Relaxed structures: AlAs/AlAs0.875Sb0.125 on AlAs0.6875Sb0.3125(001)

Each layer is strained to the substrate's lattice, and an alloy is one quasirandom cell.

Bulk AlAs0.875Sb0.125, strained in its (001) plane (AlAs0.875Sb0.125), relaxed in r2SCAN+rVV10:
{"group": "C2", "cell": {"a": 11.642, "b": 11.642, "c": 11.269, "beta": 90.0}, "sites": [["Al", "2a", 0, 0.0011, 0], ["Al", "2a", 0, 0.4868, 0], ["Al", "2b", 0, 0.0018, 0.5], ["Al", "2b", 0, 0.5001, 0.5], ["Al", "4c", 0.0006, 0.2485, 0.7473], ["Al", "4c", 0.0062, 0.756, 0.7424], ["Al", "4c", 0.2435, 0.9951, 0.7403], ["Al", "4c", 0.244, 0.2556, 0.0074], ["Al", "4c", 0.2491, 0.2491, 0.502], ["Al", "4c", 0.2495, 0.0005, 0.2507], ["As", "4c", 0.123, 0.125, 0.1277], ["As", "4c", 0.123, 0.1251, 0.6223], ["As", "4c", 0.1248, 0.3729, 0.3778], ["As", "4c", 0.125, 0.8774, 0.8729], ["As", "4c", 0.125, 0.8771, 0.3775], ["As", "4c", 0.1256, 0.3724, 0.8716], ["As", "4c", 0.1271, 0.625, 0.6223], ["Sb", "4c", 0.1266, 0.6252, 0.1272]]}

A superlattice of the two layers (48 Al, 45 As and 3 Sb atoms), relaxed in r2SCAN:
96
Lattice="8.2321 0 0 0 8.2321 0 0 0 33.4262" pbc="T T T"
Al 4.089 -0.001 0.705
Al 0.001 4.128 0.683
Al 4.114 4.119 0.665
Al 0.025 8.22 0.725
As 2.062 4.121 2.06
As 6.169 4.121 2.053
As 2.062 8.227 2.111
As 6.168 8.228 2.063
Al 6.172 2.06 3.436
Al 6.169 6.173 3.444
Al 2.059 2.069 3.453
Al 2.062 6.164 3.462
As 4.119 2.062 4.824
As 8.228 2.062 4.821
As 4.12 6.17 4.833
As 8.228 6.171 4.825
Al 4.116 0.002 6.203
Al 8.231 0.001 6.199
Al 4.118 4.114 6.207
Al 8.229 4.116 6.204
As 2.057 0.001 7.58
As 6.175 0.001 7.58
As 2.057 4.115 7.581
As 6.175 4.115 7.58
Al 2.057 2.059 8.96
Al 6.175 2.061 8.955
Al 2.058 6.173 8.959
Al 6.174 6.171 8.954
As 4.12 2.063 10.333
As 8.228 2.062 10.335
As 4.12 6.17 10.334
As 8.228 6.17 10.333
Al 4.127 0.001 11.702
Al 8.221 0 11.702
Al 4.118 4.116 11.721
Al 8.231 4.116 11.72
As 2.057 0.001 13.047
As 6.174 0.001 13.1
As 2.057 4.115 13.098
As 6.175 4.115 13.108
Al 2.057 2.031 14.446
Al 2.058 6.201 14.443
Al 6.176 2.056 14.487
Al 6.175 6.176 14.485
As 0.022 2.035 15.849
As 4.095 2.034 15.844
As 0.022 6.198 15.844
As 4.094 6.197 15.838
Al 0.103 4.119 17.184
Al 4.013 4.119 17.175
Al 0.01 8.23 17.272
Al 4.107 8.228 17.264
As 2.063 4.121 18.668
Sb 6.169 4.122 18.652
As 2.063 8.227 18.665
As 6.17 8.227 18.654
Al 2.069 2.051 20.048
Al 6.164 1.962 20.124
Al 2.061 6.181 20.067
Al 6.172 6.271 20.144
As 0.018 2.042 21.437
As 4.099 2.042 21.487
As 0.018 6.189 21.485
As 4.099 6.19 21.495
Al 0.015 0.025 22.845
Al 0.001 4.091 22.824
Al 4.101 0.002 22.885
Al 4.117 4.114 22.864
As 2.038 0.022 24.233
As 6.195 0.021 24.235
As 2.039 4.094 24.231
As 6.196 4.094 24.233
Al 2.049 2.042 25.644
Al 1.963 6.188 25.561
Al 6.277 6.173 25.583
Al 6.183 2.058 25.665
As 0.016 2.042 27.05
As 4.1 2.033 27.041
As 0.019 6.194 27.055
Sb 4.106 6.187 27.056
Al 0.093 4.112 28.405
Al 0.008 0.01 28.485
Al 4.008 4.004 28.493
Al 4.113 0.099 28.572
As 2.037 0.021 29.922
As 6.197 0.026 29.921
As 2.027 4.096 29.934
Sb 6.192 4.1 29.929
Al 2.03 2.049 31.34
Al 2.055 6.184 31.3
Al 6.199 1.961 31.428
Al 6.173 6.28 31.384
As 4.093 2.039 32.733
As 0.02 6.196 32.73
As 4.093 6.196 32.724
As 0.023 2.037 32.783
